Relaxed point defects in Ga7Te10 (R32)

Each is one defect in a periodic cell, named by the atoms that it adds and removes. Nearby atoms may have rearranged, and its site needn't be the most stable one. Unless it was free, the lattice is the bulk crystal's, which may come from another functional.

Pd in place of one Ga atom (Ga27PdTe40, charge -3), relaxed in r2SCAN+rVV10:
68
Lattice="-7.1944 -12.461 0 -14.3887 0 0 0 -8.3073 -11.9242" pbc="T T T"
Te -13.166 -20.763 -11.92
Te -14.417 -16.623 -11.84
Te -4.337 -15.594 -11.815
Te -17.343 -19.1 -10.789
Te -10.783 -17.891 -10.792
Te -15.143 -12.855 -10.792
Ga -14.693 -19.03 -10.741
Ga -12.186 -15.643 -10.717
Ga -16.408 -15.19 -10.733
Ga -14.371 -8.167 -10.648
Ga -8.366 -16.699 -10.426
Ga -2.952 -11.375 -10.43
Ga -10.269 -9.288 -10.417
Te -12.677 -10.014 -9.643
Te -2.342 -8.952 -9.598
Te -20.95 -18.342 -9.536
Te -8.531 -14.578 -8.977
Te -4.739 -12.427 -8.908
Te -8.439 -10.299 -8.935
Te -16.811 -15.961 -8.196
Te -12.652 -14.869 -8.221
Te -6.649 -6.534 -8.224
Ga -10.237 -15.786 -7.45
Ga -17.348 -13.495 -7.405
Ga -8.495 -8.235 -7.402
Te -3.126 -5.893 -7.243
Ga -14.406 -16.586 -7.143
Te -15.123 -12.086 -7.052
Ga -12.277 -9.362 -7.051
Te -10.861 -7.089 -7.073
Ga -16.29 -9.686 -7.05
Pd -14.821 -5.946 -7.049
Te -7.158 -12.319 -5.966
Te -11.352 -11.57 -6.016
Te -4.181 -9.21 -5.905
Te -14.388 -8.361 -5.89
Te -13.184 -4.232 -5.769
Ga -1.505 -5.125 -5.069
Te -9.929 -15.15 -4.875
Ga -7.335 -14.713 -4.856
Te -18.015 -13.688 -4.828
Ga -4.969 -11.394 -4.801
Ga -9.153 -11.002 -4.791
Te -7.94 -8.641 -4.816
Ga -7.176 -4.229 -4.671
Ga -15.645 -12.493 -4.471
Ga -10.206 -7.252 -4.489
Te -5.284 -5.753 -3.791
Te -13.819 -14.227 -3.674
Te -9.615 -4.801 -3.68
Te -15.648 -10.411 -2.962
Te -11.974 -8.373 -3.013
Te -15.813 -6.298 -2.778
Te -9.579 -11.8 -2.281
Te -5.447 -10.735 -2.255
Te -13.814 -2.363 -2.24
Ga -15.676 -4.102 -1.474
Ga -17.425 -11.473 -1.446
Ga -10.179 -9.336 -1.444
Ga -5.022 -5.178 -1.285
Ga -7.221 -12.453 -1.178
Ga -9.174 -5.586 -1.159
Te -7.932 -7.92 -1.129
Te -3.635 -2.883 -1.063
Ga -7.459 -1.775 -1.146
Te -10.111 -1.661 -1.071
Te -11.503 -5.195 -0.087
Te -7.208 -4.177 -0.037

Pd in place of one Ga atom (Ga27PdTe40, charge -2, atomic moments summing to 0.7 μB), relaxed in r2SCAN+rVV10:
68
Lattice="-7.1944 -12.461 0 -14.3887 0 0 0 -8.3073 -11.9242" pbc="T T T"
Te -14.4 -16.612 -11.877
Te -17.278 -19.143 -10.79
Ga -14.64 -19.03 -10.773
Te -10.766 -17.825 -10.807
Ga -12.18 -15.601 -10.787
Ga -16.383 -15.202 -10.761
Te -15.173 -12.855 -10.779
Ga -8.372 -16.599 -10.438
Ga -3.045 -11.408 -10.424
Ga -10.202 -9.363 -10.419
Pd -14.39 -8.347 -10.38
Te -20.936 -18.315 -9.751
Te -12.576 -10.159 -9.748
Te -2.493 -8.969 -9.741
Te -8.495 -14.477 -8.975
Te -4.801 -12.585 -8.945
Te -8.316 -10.322 -8.939
Te -12.615 -14.855 -8.257
Te -16.768 -15.971 -8.219
Te -6.564 -6.528 -8.243
Ga -10.2 -15.598 -7.435
Ga -17.357 -13.506 -7.42
Ga -8.399 -8.267 -7.425
Ga -12.205 -9.384 -7.25
Ga -14.552 -5.879 -7.253
Ga -14.365 -16.592 -7.222
Ga -16.409 -9.671 -7.249
Te -15.15 -12.036 -7.107
Te -10.791 -7.112 -7.118
Te -2.838 -5.78 -7.1
Te -14.389 -8.309 -6.102
Te -20.305 -16.602 -5.96
Te -4.249 -9.283 -5.955
Te -7.194 -12.46 -5.901
Te -11.439 -11.499 -5.923
Te -10.081 -14.956 -4.847
Ga -7.417 -14.869 -4.763
Te -17.98 -13.698 -4.835
Ga -5.006 -11.445 -4.756
Ga -9.164 -11.067 -4.752
Te -7.927 -8.709 -4.831
Ga -7.178 -4.139 -4.756
Ga -15.63 -12.468 -4.518
Ga -10.168 -7.297 -4.529
Ga -2.995 -5.141 -4.522
Te -9.569 -4.822 -3.752
Te -13.777 -14.202 -3.713
Te -5.423 -5.892 -3.744
Te -15.597 -10.419 -2.98
Te -11.945 -8.321 -2.996
Te -15.634 -6.188 -2.969
Te -9.528 -11.795 -2.214
Te -5.424 -10.766 -2.227
Te -13.804 -2.366 -2.234
Ga -17.401 -11.453 -1.462
Ga -10.148 -9.359 -1.471
Ga -15.605 -4.106 -1.457
Ga -9.181 -5.573 -1.212
Ga -4.984 -5.189 -1.196
Ga -7.419 -1.731 -1.174
Te -7.928 -7.893 -1.145
Te -3.609 -2.94 -1.138
Te -10.051 -1.646 -1.117
Ga -7.163 -12.472 -0.851
Te -11.477 -5.137 -0.107
Te -7.201 -4.167 -0.092
Te -13.103 -12.449 -0.015
Te -4.262 -7.368 -0.001

Pd in place of one Ga atom (Ga27PdTe40, atomic moments summing to 0.7 μB), loosely relaxed in r2SCAN+rVV10:
68
Lattice="-7.1944 -12.461 0 -14.3887 0 0 0 -8.3073 -11.9242" pbc="T T T"
Te -14.411 -16.618 -11.876
Te -17.284 -19.14 -10.78
Te -10.784 -17.807 -10.793
Ga -12.207 -15.585 -10.776
Te -15.186 -12.883 -10.755
Ga -14.639 -19.023 -10.744
Ga -16.394 -15.231 -10.733
Ga -8.447 -16.516 -10.469
Pd -14.269 -8.355 -10.46
Ga -3.039 -11.425 -10.418
Ga -10.216 -9.346 -10.445
Te -6.642 -18.292 -9.814
Te -12.584 -10.258 -9.76
Te -2.383 -8.982 -9.732
Te -8.496 -14.453 -8.949
Te -4.797 -12.571 -8.932
Te -8.369 -10.325 -8.939
Te -16.778 -15.981 -8.195
Te -12.618 -14.842 -8.245
Te -6.554 -6.534 -8.228
Ga -10.21 -15.591 -7.419
Ga -17.351 -13.511 -7.411
Ga -8.399 -8.262 -7.421
Ga -14.363 -16.591 -7.214
Ga -16.366 -9.711 -7.197
Ga -12.203 -9.358 -7.236
Ga -14.593 -5.875 -7.247
Te -15.122 -12.063 -7.093
Te -10.79 -7.099 -7.123
Te -2.865 -5.779 -7.091
Te -14.379 -8.295 -6.092
Te -20.315 -16.592 -5.981
Te -4.25 -9.306 -5.982
Te -7.189 -12.463 -5.877
Te -11.416 -11.475 -5.905
Te -10.092 -14.944 -4.826
Ga -7.439 -14.872 -4.753
Te -17.967 -13.71 -4.821
Ga -4.989 -11.472 -4.757
Te -7.914 -8.689 -4.821
Ga -9.129 -11.042 -4.738
Ga -7.177 -4.143 -4.75
Ga -15.607 -12.485 -4.5
Ga -10.175 -7.294 -4.522
Ga -3.003 -5.133 -4.508
Te -9.578 -4.816 -3.759
Te -13.763 -14.212 -3.692
Te -5.421 -5.893 -3.732
Te -15.591 -10.402 -2.992
Te -11.947 -8.346 -2.995
Te -15.626 -6.179 -2.966
Te -9.511 -11.802 -2.151
Te -5.394 -10.737 -2.195
Te -13.787 -2.402 -2.185
Ga -17.351 -11.458 -1.445
Ga -10.149 -9.326 -1.446
Ga -15.639 -4.132 -1.419
Te -7.933 -7.869 -1.152
Ga -9.19 -5.549 -1.222
Ga -5.005 -5.187 -1.184
Ga -7.407 -1.747 -1.158
Te -3.619 -2.939 -1.117
Te -10.045 -1.644 -1.12
Ga -7.115 -12.466 -0.999
Te -11.5 -5.149 -0.137
Te -7.212 -4.171 -0.062
Te -13.108 -12.423 -0.029
Te -18.634 -7.385 -0.033

Pd in place of one Ga atom (Ga27PdTe40, charge +3), loosely relaxed in r2SCAN+rVV10:
68
Lattice="-7.1944 -12.461 0 -14.3887 0 0 0 -8.3073 -11.9242" pbc="T T T"
Te -7.247 -12.537 -11.86
Te -5.948 -8.362 -11.91
Ga -12.147 -15.805 -10.853
Ga -16.185 -15.139 -10.86
Te -17.335 -19.101 -10.823
Ga -14.699 -19.098 -10.785
Te -10.708 -18.004 -10.811
Te -15.046 -12.769 -10.835
Ga -14.288 -8.479 -10.558
Ga -8.261 -16.968 -10.514
Ga -2.972 -11.421 -10.473
Ga -10.213 -9.275 -10.392
Te -2.354 -8.994 -9.676
Te -20.825 -18.582 -9.632
Te -12.51 -10.184 -9.437
Te -4.755 -12.553 -9.035
Te -8.411 -10.307 -8.88
Te -12.493 -14.733 -8.475
Te -16.744 -15.861 -8.374
Te -7.866 -15.557 -8.343
Te -6.587 -6.488 -8.301
Ga -17.304 -13.426 -7.481
Ga -14.316 -16.485 -7.379
Ga -10.314 -15.793 -7.381
Ga -8.42 -8.197 -7.435
Pd -0.424 -5.594 -7.3
Ga -16.395 -9.668 -7.121
Ga -12.32 -9.013 -7.058
Te -10.749 -6.89 -7.095
Te -15.098 -11.99 -7.042
Te -3.199 -5.926 -7.048
Te -14.561 -7.996 -6.143
Te -7.331 -12.5 -5.975
Te -4.336 -9.314 -6.034
Te -11.729 -10.634 -5.013
Te -13.759 -4.688 -5.027
Te -10.318 -14.892 -4.854
Te -18.072 -13.757 -4.948
Ga -5.057 -11.494 -4.852
Ga -7.141 -3.963 -4.895
Te -7.816 -8.64 -4.842
Ga -9.071 -10.962 -4.673
Ga -7.669 -14.775 -4.639
Ga -9.957 -7.114 -4.595
Ga -3.274 -5.097 -4.605
Ga -15.742 -12.489 -4.501
Te -9.493 -4.685 -3.781
Te -5.613 -5.801 -3.706
Te -13.854 -14.131 -3.646
Te -15.644 -5.965 -3.074
Te -15.69 -10.408 -3.016
Te -11.77 -8.287 -3.009
Te -5.407 -10.753 -2.296
Te -9.463 -11.869 -2.195
Te -13.746 -2.294 -2.24
Ga -17.412 -11.513 -1.465
Ga -9.946 -9.444 -1.404
Ga -15.638 -3.89 -1.418
Ga -8.993 -5.63 -1.329
Ga -5.038 -5.039 -1.218
Ga -7.067 -12.437 -1.08
Te -7.758 -7.965 -1.142
Te -3.645 -2.796 -1.127
Ga -7.494 -1.788 -1.103
Te -10.133 -1.71 -1.033
Te -11.596 -5.827 -0.889
Te -17.952 -7.182 -0.825
Te -14.35 -8.413 -0.031

Pd in place of one Ga atom (Ga27PdTe40, charge +2, atomic moments summing to 0.7 μB), loosely relaxed in r2SCAN+rVV10:
68
Lattice="-7.1944 -12.461 0 -14.3887 0 0 0 -8.3073 -11.9242" pbc="T T T"
Te -14.249 -16.615 -11.919
Te -7.156 -12.491 -11.904
Te -5.897 -8.306 -11.919
Te -11.193 -13.382 -11.662
Te -17.266 -19.055 -10.851
Ga -14.613 -19.02 -10.784
Te -10.738 -17.91 -10.81
Ga -12.07 -15.629 -10.762
Ga -16.154 -15.144 -10.827
Te -15.054 -12.758 -10.795
Ga -14.346 -8.429 -10.72
Ga -8.301 -16.916 -10.555
Ga -2.98 -11.419 -10.474
Ga -10.197 -9.251 -10.468
Te -20.872 -18.568 -9.712
Te -12.562 -10.102 -9.672
Te -2.359 -8.973 -9.712
Te -4.768 -12.546 -9.034
Te -8.4 -10.298 -8.966
Te -16.808 -15.881 -8.366
Te -7.919 -15.584 -8.316
Te -12.61 -14.82 -8.273
Te -6.584 -6.493 -8.244
Ga -17.316 -13.428 -7.476
Ga -8.43 -8.24 -7.443
Ga -14.432 -16.557 -7.255
Ga -10.371 -15.789 -7.313
Pd -0.352 -5.625 -7.322
Ga -16.354 -9.667 -7.164
Ga -12.233 -9.233 -7.158
Te -15.094 -12.009 -7.086
Te -10.772 -7.011 -7.105
Te -3.059 -5.953 -6.98
Te -4.367 -9.375 -6.192
Te -14.447 -8.081 -6.188
Te -7.265 -12.527 -5.958
Te -11.554 -11.397 -5.892
Te -13.822 -4.729 -4.996
Te -18.009 -13.734 -4.922
Te -7.92 -8.719 -4.863
Te -10.284 -14.915 -4.784
Ga -5.033 -11.493 -4.846
Ga -9.218 -11.024 -4.837
Ga -7.33 -4.039 -4.781
Ga -7.632 -14.775 -4.618
Ga -15.668 -12.468 -4.518
Ga -10.144 -7.278 -4.524
Ga -3.276 -5.099 -4.524
Te -13.832 -14.174 -3.679
Te -5.633 -5.845 -3.717
Te -9.644 -4.81 -3.685
Te -15.637 -10.363 -3.062
Te -11.945 -8.233 -2.964
Te -15.69 -6.029 -2.982
Te -9.57 -11.756 -2.285
Te -5.394 -10.689 -2.328
Te -13.72 -2.266 -2.217
Ga -17.375 -11.44 -1.504
Ga -10.137 -9.299 -1.484
Ga -15.587 -3.884 -1.39
Ga -5.011 -5.018 -1.263
Ga -7.189 -12.336 -1.226
Ga -9.114 -5.56 -1.174
Te -7.868 -7.889 -1.143
Te -3.589 -2.786 -1.139
Ga -7.42 -1.749 -1.125
Te -10.057 -1.627 -1.119
Te -17.911 -7.161 -0.827

Ca in place of one Ga atom (CaGa27Te40, charge -1), relaxed in r2SCAN+rVV10:
68
Lattice="-7.1944 -12.461 0 -14.3887 0 0 0 -8.3073 -11.9242" pbc="T T T"
Te -14.372 -16.615 -11.89
Te -17.267 -19.128 -10.849
Ga -14.623 -18.973 -10.785
Te -10.762 -17.832 -10.767
Ga -12.202 -15.59 -10.759
Ga -16.335 -15.121 -10.727
Te -15.029 -12.89 -10.692
Ga -14.188 -8.144 -10.706
Ga -10.13 -9.306 -10.48
Ga -8.392 -16.644 -10.394
Ca -4.949 -10.297 -9.809
Te -12.541 -10.017 -9.659
Te -2.134 -8.881 -9.731
Te -20.847 -18.249 -9.546
Te -4.88 -13.174 -8.979
Te -8.462 -14.569 -8.902
Te -8.32 -10.347 -8.921
Te -6.541 -6.574 -8.264
Te -16.719 -16.053 -8.222
Te -12.598 -14.909 -8.215
Ga -17.335 -13.576 -7.468
Ga -10.203 -15.633 -7.357
Ga -8.371 -8.27 -7.384
Ga -16.214 -9.729 -7.304
Ga -14.352 -16.632 -7.195
Te -15.096 -12.124 -7.13
Ga -12.156 -9.341 -7.092
Te -10.738 -7.1 -7.06
Ga -14.598 -5.907 -7.046
Te -2.849 -5.81 -6.979
Te -4.311 -9.522 -6.475
Te -11.39 -11.536 -5.964
Te -14.365 -8.347 -5.957
Te -7.228 -12.529 -5.93
Te -13.091 -4.165 -5.878
Ga -4.973 -11.548 -4.948
Te -10.103 -14.929 -4.79
Te -17.937 -13.761 -4.84
Te -7.878 -8.747 -4.811
Ga -7.447 -14.909 -4.712
Ga -9.133 -11.104 -4.743
Ga -7.13 -4.22 -4.729
Ga -15.603 -12.513 -4.555
Ga -10.102 -7.303 -4.462
Ga -2.995 -5.103 -4.399
Te -13.748 -14.248 -3.732
Te -5.394 -5.939 -3.678
Te -9.513 -4.849 -3.679
Te -15.586 -10.426 -3.053
Te -11.894 -8.35 -2.966
Te -15.547 -6.017 -2.883
Te -5.315 -10.677 -2.434
Te -9.508 -11.789 -2.185
Te -13.802 -2.341 -2.183
Ga -17.35 -11.483 -1.525
Ga -10.094 -9.328 -1.413
Ga -7.056 -12.349 -1.255
Ga -15.682 -4.022 -1.214
Ga -7.413 -1.831 -1.235
Te -7.862 -7.915 -1.066
Ga -9.18 -5.6 -1.113
Ga -4.869 -5.157 -1.137
Te -10.055 -1.676 -1.127
Te -3.64 -2.888 -1.04
Te -13.145 -12.403 -0.147
Te -18.481 -7.423 -0.148
Te -11.495 -5.13 -0.079
Te -7.152 -4.188 -0.049

Ca in place of one Ga atom (CaGa27Te40, charge +1), relaxed in r2SCAN+rVV10:
68
Lattice="-7.1944 -12.461 0 -14.3887 0 0 0 -8.3073 -11.9242" pbc="T T T"
Te -14.241 -16.651 -11.918
Te -17.267 -19.12 -10.888
Ga -14.633 -18.992 -10.793
Te -10.698 -17.861 -10.753
Ga -16.066 -15.063 -10.752
Ga -12.096 -15.615 -10.745
Te -14.86 -12.807 -10.701
Ga -14.176 -8.079 -10.624
Ga -10.129 -9.301 -10.495
Ga -8.367 -16.637 -10.349
Ca -5.005 -10.273 -9.8
Te -12.536 -9.985 -9.668
Te -2.135 -8.873 -9.731
Te -20.825 -18.197 -9.398
Te -4.787 -13.248 -9.267
Te -8.338 -10.359 -8.929
Te -8.344 -14.619 -8.774
Te -16.741 -16.063 -8.384
Te -6.55 -6.6 -8.287
Te -12.603 -14.917 -8.234
Ga -17.364 -13.592 -7.57
Ga -10.212 -15.633 -7.354
Ga -8.383 -8.277 -7.395
Ga -14.394 -16.651 -7.279
Ga -16.236 -9.804 -7.336
Te -15.111 -12.19 -7.174
Ga -12.142 -9.346 -7.103
Te -10.748 -7.098 -7.048
Ga -14.723 -6.037 -6.998
Te -2.959 -5.848 -6.987
Te -4.33 -9.594 -6.501
Te -11.397 -11.544 -5.971
Te -14.393 -8.457 -5.957
Te -7.224 -12.568 -5.938
Te -17.989 -13.851 -4.951
Te -13.633 -4.678 -5
Ga -4.96 -11.598 -4.94
Te -10.22 -14.889 -4.779
Ga -9.144 -11.087 -4.77
Te -7.851 -8.768 -4.831
Ga -7.254 -4.165 -4.814
Ga -7.583 -14.797 -4.586
Ga -15.67 -12.56 -4.609
Ga -10.078 -7.334 -4.464
Ga -3.197 -5.046 -4.485
Te -13.806 -14.251 -3.76
Te -5.533 -5.895 -3.715
Te -9.551 -4.875 -3.668
Te -15.599 -10.476 -3.102
Te -11.867 -8.36 -2.954
Te -15.706 -5.966 -2.82
Te -5.276 -10.671 -2.447
Te -9.483 -11.744 -2.197
Te -13.769 -2.215 -2.124
Ga -17.33 -11.532 -1.543
Ga -10.047 -9.299 -1.401
Ga -4.896 -4.94 -1.272
Ga -7.063 -12.21 -1.18
Ga -7.423 -1.828 -1.247
Ga -9.127 -5.631 -1.119
Ga -15.645 -3.789 -1.118
Te -3.617 -2.721 -1.098
Te -10.055 -1.715 -1.134
Te -7.782 -7.922 -1.014
Te -17.772 -7.094 -0.854
Te -13.153 -12.395 -0.172
Te -11.41 -5.135 -0.031
Te -7.117 -4.192 -0.034

Ca in place of one Ga atom (CaGa27Te40, atomic moments summing to 0.6 μB), relaxed in r2SCAN+rVV10:
68
Lattice="-7.1944 -12.461 0 -14.3887 0 0 0 -8.3073 -11.9242" pbc="T T T"
Te -14.369 -16.612 -11.92
Te -4.245 -15.37 -11.576
Te -17.283 -19.111 -10.864
Ga -14.645 -18.967 -10.785
Te -10.777 -17.846 -10.795
Ga -12.18 -15.59 -10.774
Ga -16.166 -15.091 -10.655
Te -14.979 -12.815 -10.672
Ga -14.222 -8.156 -10.721
Ga -10.146 -9.295 -10.494
Ga -8.415 -16.655 -10.408
Ca -4.99 -10.338 -9.894
Te -12.552 -10.006 -9.672
Te -2.17 -8.898 -9.749
Te -20.883 -18.266 -9.55
Te -4.884 -13.289 -8.968
Te -8.477 -14.58 -8.918
Te -8.335 -10.348 -8.939
Te -6.523 -6.598 -8.284
Te -16.635 -16.097 -8.201
Te -12.579 -14.916 -8.224
Ga -17.263 -13.64 -7.456
Ga -10.196 -15.654 -7.358
Ga -8.375 -8.268 -7.401
Ga -16.218 -9.736 -7.329
Ga -14.264 -16.672 -7.163
Te -15.085 -12.13 -7.144
Ga -12.171 -9.34 -7.105
Te -10.748 -7.104 -7.076
Ga -14.614 -5.925 -7.047
Te -2.863 -5.831 -6.964
Te -4.34 -9.609 -6.558
Te -11.394 -11.537 -5.983
Te -14.383 -8.363 -5.961
Te -7.227 -12.546 -5.93
Te -13.12 -4.24 -5.79
Te -17.938 -13.779 -4.863
Ga -4.976 -11.564 -4.938
Te -10.117 -14.94 -4.793
Ga -9.143 -11.084 -4.778
Te -7.876 -8.742 -4.831
Ga -7.466 -14.919 -4.718
Ga -7.107 -4.241 -4.694
Ga -15.604 -12.514 -4.568
Ga -10.107 -7.302 -4.48
Ga -2.987 -5.106 -4.394
Te -13.744 -14.242 -3.741
Te -9.508 -4.85 -3.693
Te -5.367 -5.966 -3.619
Te -15.587 -10.429 -3.065
Te -11.9 -8.339 -2.979
Te -15.672 -6.085 -2.76
Te -5.316 -10.671 -2.438
Te -9.507 -11.779 -2.225
Te -13.796 -2.348 -2.2
Ga -17.352 -11.481 -1.536
Ga -10.097 -9.327 -1.441
Ga -7.071 -12.354 -1.272
Ga -7.433 -1.787 -1.258
Ga -4.898 -5.02 -1.165
Ga -15.681 -3.998 -1.199
Te -7.862 -7.909 -1.071
Ga -9.193 -5.606 -1.13
Te -10.07 -1.668 -1.143
Te -3.62 -2.801 -1.036
Te -13.16 -12.371 -0.164
Te -11.493 -5.119 -0.081
Te -7.184 -4.14 -0.064

Cu in place of one Ga atom (CuGa27Te40, charge -2), relaxed in r2SCAN+rVV10:
68
Lattice="-7.1944 -12.461 0 -14.3887 0 0 0 -8.3073 -11.9242" pbc="T T T"
Te -14.398 -16.613 -11.892
Te -4.257 -15.663 -11.909
Te -5.923 -8.309 -11.914
Te -17.295 -19.119 -10.809
Ga -14.656 -19.027 -10.777
Te -10.778 -17.856 -10.818
Ga -12.177 -15.62 -10.789
Ga -16.368 -15.192 -10.767
Te -15.128 -12.858 -10.803
Cu -14.372 -8.315 -10.482
Ga -8.371 -16.683 -10.431
Ga -2.963 -11.373 -10.43
Ga -10.271 -9.326 -10.421
Te -20.986 -18.432 -9.681
Te -12.655 -10.022 -9.677
Te -2.322 -8.961 -9.706
Te -8.444 -14.562 -8.97
Te -4.747 -12.519 -8.965
Te -8.396 -10.314 -8.953
Te -12.604 -14.876 -8.256
Te -16.76 -15.959 -8.222
Te -6.582 -6.53 -8.243
Ga -10.194 -15.63 -7.438
Ga -17.334 -13.494 -7.43
Ga -8.42 -8.263 -7.428
Ga -14.366 -16.595 -7.207
Ga -16.379 -9.687 -7.207
Ga -12.197 -9.368 -7.181
Ga -14.577 -5.899 -7.185
Te -15.119 -12.05 -7.091
Te -10.794 -7.09 -7.093
Te -2.862 -5.808 -7.075
Te -4.253 -9.286 -6.003
Te -14.39 -8.32 -6.033
Te -7.199 -12.458 -5.937
Te -11.451 -11.519 -5.93
Te -13.117 -4.159 -5.938
Te -10.089 -14.953 -4.86
Te -17.984 -13.703 -4.855
Ga -7.423 -14.864 -4.787
Ga -4.999 -11.443 -4.8
Ga -9.178 -11.073 -4.774
Te -7.93 -8.716 -4.842
Ga -7.182 -4.139 -4.736
Ga -15.633 -12.481 -4.51
Ga -10.159 -7.288 -4.512
Ga -3.005 -5.134 -4.506
Te -13.79 -14.21 -3.68
Te -5.425 -5.882 -3.711
Te -9.561 -4.825 -3.71
Te -15.592 -10.43 -2.976
Te -11.939 -8.305 -2.981
Te -15.643 -6.18 -2.957
Te -9.532 -11.797 -2.258
Te -5.425 -10.746 -2.298
Te -13.805 -2.331 -2.278
Ga -17.427 -11.445 -1.484
Ga -10.142 -9.378 -1.484
Ga -15.581 -4.076 -1.478
Ga -9.164 -5.588 -1.168
Ga -4.977 -5.166 -1.165
Te -7.918 -7.916 -1.123
Te -3.594 -2.918 -1.122
Ga -7.445 -1.742 -1.141
Te -10.08 -1.641 -1.104
Ga -7.163 -12.424 -0.886
Te -11.448 -5.129 -0.042
Te -7.196 -4.169 -0.048

Cu in place of one Ga atom (CuGa27Te40), relaxed in r2SCAN+rVV10:
68
Lattice="-7.1944 -12.461 0 -14.3887 0 0 0 -8.3073 -11.9242" pbc="T T T"
Te -14.463 -16.6 -11.921
Te -4.452 -14.888 -11.01
Te -17.346 -19.063 -10.879
Ga -14.693 -18.998 -10.797
Te -10.827 -17.862 -10.811
Ga -12.228 -15.61 -10.804
Te -15.001 -12.778 -10.739
Ga -14.306 -8.192 -10.722
Ga -16.198 -15.074 -10.613
Cu -2.773 -11.289 -10.529
Ga -10.234 -9.256 -10.475
Ga -8.47 -16.656 -10.431
Te -2.272 -8.912 -9.808
Te -12.623 -9.995 -9.673
Te -20.959 -18.294 -9.589
Te -4.507 -12.443 -9.052
Te -8.466 -10.328 -8.951
Te -8.435 -14.598 -8.911
Te -6.595 -6.588 -8.27
Te -16.641 -16.062 -8.156
Te -12.59 -14.928 -8.245
Ga -10.203 -15.677 -7.39
Ga -17.198 -13.611 -7.421
Ga -16.207 -9.791 -7.398
Ga -8.467 -8.266 -7.438
Ga -14.245 -16.683 -7.114
Te -14.997 -12.153 -7.112
Ga -12.213 -9.337 -7.111
Te -10.831 -7.077 -7.063
Ga -14.68 -5.941 -7.08
Te -2.938 -5.876 -6.981
Te -4.427 -10.035 -6.889
Te -14.455 -8.37 -5.987
Te -7.288 -12.565 -5.947
Te -11.46 -11.522 -5.937
Te -13.176 -4.236 -5.847
Te -17.939 -13.83 -4.878
Ga -5.031 -11.656 -4.912
Te -7.918 -8.738 -4.867
Te -10.163 -14.978 -4.82
Ga -9.182 -11.071 -4.789
Ga -7.515 -14.929 -4.743
Ga -7.107 -4.239 -4.638
Ga -15.604 -12.534 -4.544
Ga -10.145 -7.302 -4.485
Ga -3.031 -5.145 -4.409
Te -13.772 -14.244 -3.651
Te -9.531 -4.856 -3.695
Te -5.383 -5.981 -3.512
Te -15.661 -10.421 -3.087
Te -11.936 -8.341 -2.98
Te -15.683 -6.171 -2.833
Te -5.373 -10.674 -2.471
Te -13.786 -2.36 -2.255
Te -9.543 -11.784 -2.243
Ga -17.41 -11.472 -1.533
Ga -10.131 -9.337 -1.452
Ga -7.114 -12.378 -1.275
Ga -15.655 -4.061 -1.334
Ga -7.482 -1.702 -1.153
Te -7.898 -7.908 -1.081
Ga -9.177 -5.581 -1.138
Ga -5.001 -4.915 -1.084
Te -3.556 -2.787 -1.108
Te -10.125 -1.638 -1.131
Te -11.488 -5.133 -0.073
Te -13.155 -12.43 0
Te -7.28 -4.082 -0.002

Cu in place of one Ga atom (CuGa27Te40, charge -1, atomic moments summing to 0.6 μB), relaxed in r2SCAN+rVV10:
68
Lattice="-7.1944 -12.461 0 -14.3887 0 0 0 -8.3073 -11.9242" pbc="T T T"
Te -14.417 -16.614 -11.907
Te -5.927 -8.309 -11.889
Te -4.358 -15.419 -11.573
Te -17.3 -19.092 -10.834
Ga -14.647 -19.006 -10.781
Te -10.795 -17.856 -10.807
Ga -12.21 -15.605 -10.797
Te -15.074 -12.823 -10.772
Ga -16.296 -15.113 -10.724
Ga -14.388 -8.263 -10.677
Cu -2.897 -11.395 -10.491
Ga -8.434 -16.65 -10.438
Ga -10.224 -9.277 -10.449
Te -12.625 -10.023 -9.66
Te -2.343 -9.008 -9.748
Te -20.962 -18.344 -9.61
Te -4.649 -12.434 -9.024
Te -8.413 -14.58 -8.931
Te -8.434 -10.327 -8.934
Te -12.595 -14.884 -8.258
Te -16.722 -15.976 -8.212
Te -6.594 -6.532 -8.239
Ga -17.324 -13.507 -7.464
Ga -10.196 -15.638 -7.414
Ga -8.43 -8.26 -7.424
Ga -16.291 -9.757 -7.283
Ga -14.341 -16.595 -7.173
Te -15.067 -12.112 -7.096
Ga -12.2 -9.326 -7.115
Te -10.798 -7.072 -7.07
Ga -14.644 -5.922 -7.092
Te -2.898 -5.831 -7.038
Te -4.351 -9.549 -6.378
Te -14.42 -8.347 -5.993
Te -7.229 -12.502 -5.936
Te -11.455 -11.511 -5.936
Te -13.147 -4.186 -5.897
Te -17.963 -13.756 -4.865
Te -10.127 -14.964 -4.834
Ga -7.475 -14.882 -4.767
Ga -4.995 -11.534 -4.844
Ga -9.172 -11.075 -4.787
Te -7.92 -8.729 -4.841
Ga -7.143 -4.172 -4.7
Ga -15.617 -12.516 -4.525
Ga -10.14 -7.283 -4.485
Ga -3.03 -5.14 -4.459
Te -5.416 -5.94 -3.651
Te -9.538 -4.83 -3.694
Te -13.776 -14.221 -3.648
Te -15.648 -10.419 -3.038
Te -11.929 -8.334 -2.984
Te -15.659 -6.171 -2.91
Te -5.392 -10.696 -2.347
Te -13.782 -2.369 -2.259
Te -9.551 -11.799 -2.241
Ga -17.398 -11.476 -1.489
Ga -10.128 -9.342 -1.455
Ga -15.647 -4.083 -1.379
Ga -7.141 -12.418 -1.226
Te -7.9 -7.911 -1.101
Ga -9.15 -5.563 -1.139
Ga -4.935 -5.064 -1.148
Te -3.571 -2.867 -1.121
Te -10.084 -1.651 -1.105
Ga -7.436 -1.746 -1.125
Te -11.47 -5.133 -0.077
Te -7.192 -4.146 -0.022
